Relaxed structures: P-31m SrSb2O6(10-11) on P42/mnm MgF2(101)

2 cells of SrSb2O6(10-11) on 3 of MgF2(101), with [1-210] along [10-1]; the film is strained by +4.0% and −2.3% in the plane and −0.8% along its normal. The learned potential PET-MAD placed the film on the substrate, for up to three pairs of terminations. DFT then relaxed up to 6 Å on each side of the interface, with the rest of the substrate held and the rest of the film rigid, and the same atoms of each slab alone.

The interface (96 F, 48 Mg, 72 O, 24 Sb and 12 Sr atoms), relaxed in r2SCAN+rVV10:
252
Lattice="0 5.495 0 -13.759 0 0 0 0 53.76" pbc="T T F"
F -12.851 2.258 6.923
F -8.264 2.258 6.923
F -3.678 2.258 6.923
F -12.378 5.004 6.921
F -7.792 5.004 6.921
F -3.205 5.004 6.921
Mg -13.629 0.723 7.71
Mg -9.043 0.723 7.71
Mg -4.457 0.723 7.71
Mg -11.597 3.471 7.709
Mg -7.01 3.471 7.709
Mg -2.424 3.471 7.709
F -10.572 1.837 8.376
F -5.986 1.837 8.376
F -1.399 1.837 8.376
F -10.069 4.585 8.377
F -5.483 4.585 8.377
F -0.896 4.585 8.377
F -12.857 0.598 9.5
F -8.271 0.598 9.5
F -3.684 0.598 9.5
F -12.369 3.345 9.5
F -7.782 3.345 9.5
F -3.196 3.345 9.5
Mg -11.445 1.75 10.21
Mg -6.859 1.75 10.21
Mg -2.273 1.75 10.21
Mg -9.193 4.497 10.21
Mg -4.607 4.497 10.21
Mg -0.021 4.497 10.21
F -10.568 0.156 10.975
F -5.982 0.156 10.975
F -1.395 0.156 10.975
F -10.07 2.903 10.975
F -5.484 2.903 10.975
F -0.897 2.903 10.975
F -12.371 1.682 11.985
F -7.784 1.682 11.985
F -3.198 1.682 11.985
F -12.854 4.429 11.985
F -8.268 4.429 11.985
F -3.681 4.429 11.985
Mg -11.466 0.093 12.75
Mg -6.88 0.093 12.75
Mg -2.293 0.093 12.75
Mg -9.173 2.84 12.75
Mg -4.586 2.84 12.75
Mg 0 2.84 12.75
F -10.078 1.252 13.515
F -5.491 1.252 13.515
F -0.905 1.252 13.515
F -10.561 3.999 13.515
F -5.975 3.999 13.515
F -1.388 3.999 13.515
F -12.371 0.015 14.511
F -7.784 0.015 14.511
F -3.198 0.015 14.511
F -12.854 2.762 14.511
F -8.268 2.762 14.511
F -3.681 2.762 14.511
Mg -9.173 1.173 15.276
Mg -4.586 1.173 15.276
Mg 0 1.173 15.276
Mg -11.466 3.921 15.276
Mg -6.88 3.921 15.276
Mg -2.293 3.921 15.276
F -10.561 2.332 16.041
F -5.975 2.332 16.041
F -1.388 2.332 16.041
F -10.078 5.08 16.041
F -5.491 5.08 16.041
F -0.905 5.08 16.041
F -12.854 1.095 17.038
F -8.268 1.095 17.038
F -3.681 1.095 17.038
F -12.371 3.842 17.038
F -7.784 3.842 17.038
F -3.198 3.842 17.038
Mg -11.466 2.254 17.802
Mg -6.88 2.254 17.802
Mg -2.293 2.254 17.802
Mg -9.173 5.001 17.802
Mg -4.586 5.001 17.802
Mg 0 5.001 17.802
F -10.561 0.665 18.567
F -5.975 0.665 18.567
F -1.388 0.665 18.567
F -10.078 3.413 18.567
F -5.491 3.413 18.567
F -0.905 3.413 18.567
F -12.371 2.175 19.564
F -7.784 2.175 19.564
F -3.198 2.175 19.564
F -12.854 4.923 19.564
F -8.268 4.923 19.564
F -3.681 4.923 19.564
Mg -11.466 0.587 20.328
Mg -6.88 0.587 20.328
Mg -2.293 0.587 20.328
Mg -9.173 3.334 20.328
Mg -4.586 3.334 20.328
Mg 0 3.334 20.328
F -10.065 1.743 21.09
F -5.492 1.74 21.083
F -0.853 1.698 21.09
F -10.568 4.482 21.102
F -5.979 4.491 21.098
F -1.44 4.458 21.067
F -12.309 0.532 22.121
F -7.745 0.542 22.131
F -3.195 0.544 22.127
F -12.855 3.265 22.112
F -8.281 3.291 22.097
F -3.752 3.274 22.144
Mg -2.317 4.426 22.839
Mg -13.677 1.644 22.915
Mg -4.664 1.636 22.859
Mg -9.188 1.706 22.857
Mg -11.465 4.416 22.896
Mg -6.866 4.407 22.874
F -1.444 2.76 23.451
F -0.829 5.483 23.542
F -10.038 0.084 23.608
F -6.05 2.769 23.648
F -10.598 2.819 23.674
F -5.409 5.475 23.657
F -8.328 1.72 24.628
F -3.938 1.691 24.702
F -3.097 4.319 24.746
F -12.371 4.382 24.653
F -7.728 4.361 24.654
F -12.881 1.541 24.832
Mg -2.28 2.558 25.144
Mg -9.114 0.069 25.332
Mg -0.183 5.349 25.431
Mg -4.58 0.017 25.535
Mg -6.864 2.777 25.466
Mg -11.337 2.857 25.555
F -1.78 0.9 25.764
F -6.54 0.65 25.965
F -0.717 3.339 25.96
F -9.871 4.064 26.167
F -10.424 1.235 26.268
F -5.244 3.805 26.251
O -12.049 3.686 27.249
O -7.392 2.465 27.407
O -4.646 1.026 27.526
O -0.693 5.086 27.507
Sb -6.451 0.763 28.062
Sb -13.672 3.329 28.064
O -8.166 5.23 28.092
Sr -10.739 0.01 28.334
O -1.553 2.318 28.37
Sr -3.883 3.287 28.561
O -12.883 1.598 28.784
O -5.933 4.563 29.024
Sb -7.608 3.507 29.076
Sb -0.762 0.59 29.169
O -9.468 2.903 29.433
O -2.57 5.386 29.594
O -6.612 1.844 29.714
O -13.539 4.388 29.742
O -3.682 2.294 30.838
O -10.587 5.064 30.833
O -0.911 1.266 31.023
O -7.818 4.103 30.971
Sb -2.745 0.604 31.441
Sb -9.625 3.379 31.387
O -11.281 2.313 31.688
O -4.41 5.05 31.711
Sr -6.646 0.633 31.968
Sr -13.528 3.36 32.014
O -8.896 1.681 32.201
O -2.018 4.42 32.287
Sb -10.563 0.616 32.526
Sb -3.683 3.363 32.526
O -5.508 2.7 32.983
O -12.388 5.448 32.983
O -2.735 1.673 33.108
O -9.614 4.42 33.108
O -13.479 2.309 34.28
O -6.599 5.057 34.28
O -10.707 1.28 34.405
O -3.827 4.028 34.405
Sb -12.532 0.618 34.861
Sb -5.652 3.366 34.861
O -7.322 2.311 35.142
O -0.443 5.059 35.142
Sr -2.684 0.619 35.418
Sr -9.564 3.367 35.418
O -4.923 1.672 35.697
O -11.803 4.42 35.697
Sb -6.593 0.616 35.975
Sb -13.472 3.363 35.975
O -1.538 2.7 36.431
O -8.418 5.448 36.431
O -12.524 1.673 36.556
O -5.644 4.42 36.556
O -9.509 2.309 37.728
O -2.629 5.057 37.728
O -6.737 1.28 37.853
O -13.616 4.028 37.853
Sb -8.562 0.618 38.309
Sb -1.682 3.366 38.309
O -3.352 2.311 38.59
O -10.232 5.059 38.59
Sr -12.473 0.619 38.866
Sr -5.594 3.367 38.866
O -0.954 1.672 39.145
O -7.833 4.42 39.145
Sb -2.623 0.616 39.423
Sb -9.502 3.363 39.423
O -11.328 2.7 39.879
O -4.448 5.448 39.879
O -8.554 1.673 40.005
O -1.674 4.42 40.005
O -5.539 2.309 41.176
O -12.418 5.057 41.176
O -2.767 1.28 41.301
O -9.646 4.028 41.301
Sb -4.592 0.618 41.757
Sb -11.471 3.366 41.757
O -13.141 2.311 42.039
O -6.262 5.059 42.039
Sr -8.493 0.637 42.264
Sr -1.614 3.385 42.264
O -10.748 1.669 42.584
O -3.868 4.417 42.584
Sb -12.42 0.617 42.884
Sb -5.541 3.365 42.884
O -7.346 2.661 43.364
O -0.466 5.409 43.364
O -4.603 1.663 43.466
O -11.483 4.411 43.466
O -1.59 2.275 44.479
O -8.47 5.022 44.479
O -12.552 1.274 44.766
O -5.672 4.022 44.766
Sb -0.637 0.632 45.233
Sb -7.516 3.38 45.233
O -9.243 2.373 45.469
O -2.363 5.121 45.469
Sr -4.56 0.777 45.8
Sr -11.439 3.524 45.8
Sb -8.614 0.565 46.138
O -6.923 1.662 46.136
Sb -1.735 3.313 46.138
O -0.044 4.41 46.136
O -10.274 0.053 46.807
O -0.637 1.783 46.832
O -3.395 2.8 46.807
O -7.516 4.531 46.832

The strained slab of P-31m SrSb2O6(10-11) alone (72 O, 24 Sb and 12 Sr atoms), relaxed in r2SCAN+rVV10:
108
Lattice="0 5.495 0 -13.759 0 0 0 0 33.6" pbc="T T F"
O -7.656 2.197 7.131
O -0.776 4.946 7.131
O -4.917 1.167 7.152
O -11.796 3.915 7.153
Sb -6.57 0.664 7.825
O -1.374 2.314 7.813
Sb -13.449 3.413 7.825
O -8.254 5.06 7.813
Sr -10.621 0.456 8.143
Sr -3.742 3.202 8.143
O -12.82 1.605 8.497
O -5.941 4.352 8.497
Sb -0.781 0.601 8.723
Sb -7.66 3.348 8.722
O -9.507 2.716 9.18
O -2.627 5.464 9.18
O -6.712 1.701 9.48
O -13.592 4.449 9.48
O -3.692 2.315 10.483
O -10.571 5.063 10.483
O -0.956 1.316 10.584
O -7.835 4.063 10.584
Sb -2.758 0.613 11.062
Sb -9.637 3.36 11.062
O -11.304 2.306 11.361
O -4.425 5.054 11.361
Sr -6.684 0.591 11.689
Sr -13.564 3.338 11.689
O -8.914 1.68 11.915
O -2.035 4.428 11.915
Sb -10.578 0.611 12.185
Sb -3.698 3.358 12.185
O -5.524 2.695 12.642
O -12.403 5.443 12.642
O -2.75 1.668 12.767
O -9.629 4.415 12.767
O -13.494 2.304 13.939
O -6.614 5.052 13.939
O -10.722 1.275 14.064
O -3.842 4.023 14.064
Sb -12.547 0.613 14.52
Sb -5.667 3.361 14.52
O -7.337 2.306 14.801
O -0.458 5.053 14.801
Sr -2.7 0.614 15.077
Sr -9.579 3.362 15.077
O -4.939 1.667 15.356
O -11.818 4.415 15.356
Sb -6.608 0.611 15.634
Sb -13.487 3.358 15.634
O -1.554 2.695 16.09
O -8.433 5.443 16.09
O -12.539 1.668 16.215
O -5.66 4.415 16.215
O -9.524 2.304 17.387
O -2.644 5.052 17.387
O -6.752 1.275 17.512
O -13.631 4.023 17.512
Sb -8.577 0.613 17.968
Sb -1.697 3.361 17.968
O -3.368 2.306 18.249
O -10.247 5.053 18.249
Sr -12.489 0.614 18.525
Sr -5.609 3.362 18.525
O -0.969 1.667 18.804
O -7.848 4.415 18.804
Sb -2.638 0.611 19.082
Sb -9.518 3.358 19.082
O -11.343 2.695 19.538
O -4.463 5.443 19.538
O -8.569 1.668 19.663
O -1.69 4.415 19.663
O -5.554 2.304 20.835
O -12.434 5.052 20.835
O -2.782 1.275 20.96
O -9.662 4.023 20.96
Sb -4.607 0.613 21.416
Sb -11.486 3.361 21.416
O -13.156 2.306 21.698
O -6.277 5.053 21.698
Sr -8.509 0.632 21.922
Sr -1.629 3.379 21.922
O -10.763 1.664 22.243
O -3.883 4.411 22.243
Sb -12.435 0.612 22.543
Sb -5.556 3.36 22.543
O -7.361 2.656 23.023
O -0.481 5.404 23.023
O -4.618 1.658 23.125
O -11.498 4.405 23.125
O -1.605 2.269 24.137
O -8.485 5.017 24.137
O -12.567 1.269 24.425
O -5.687 4.016 24.425
Sb -0.652 0.627 24.892
Sb -7.532 3.375 24.892
O -9.258 2.368 25.128
O -2.378 5.116 25.128
Sr -4.575 0.772 25.459
Sr -11.454 3.519 25.459
Sb -8.63 0.56 25.797
O -6.939 1.657 25.795
Sb -1.75 3.307 25.797
O -0.059 4.404 25.795
O -10.289 0.048 26.466
O -0.652 1.778 26.491
O -3.41 2.795 26.466
O -7.531 4.526 26.491
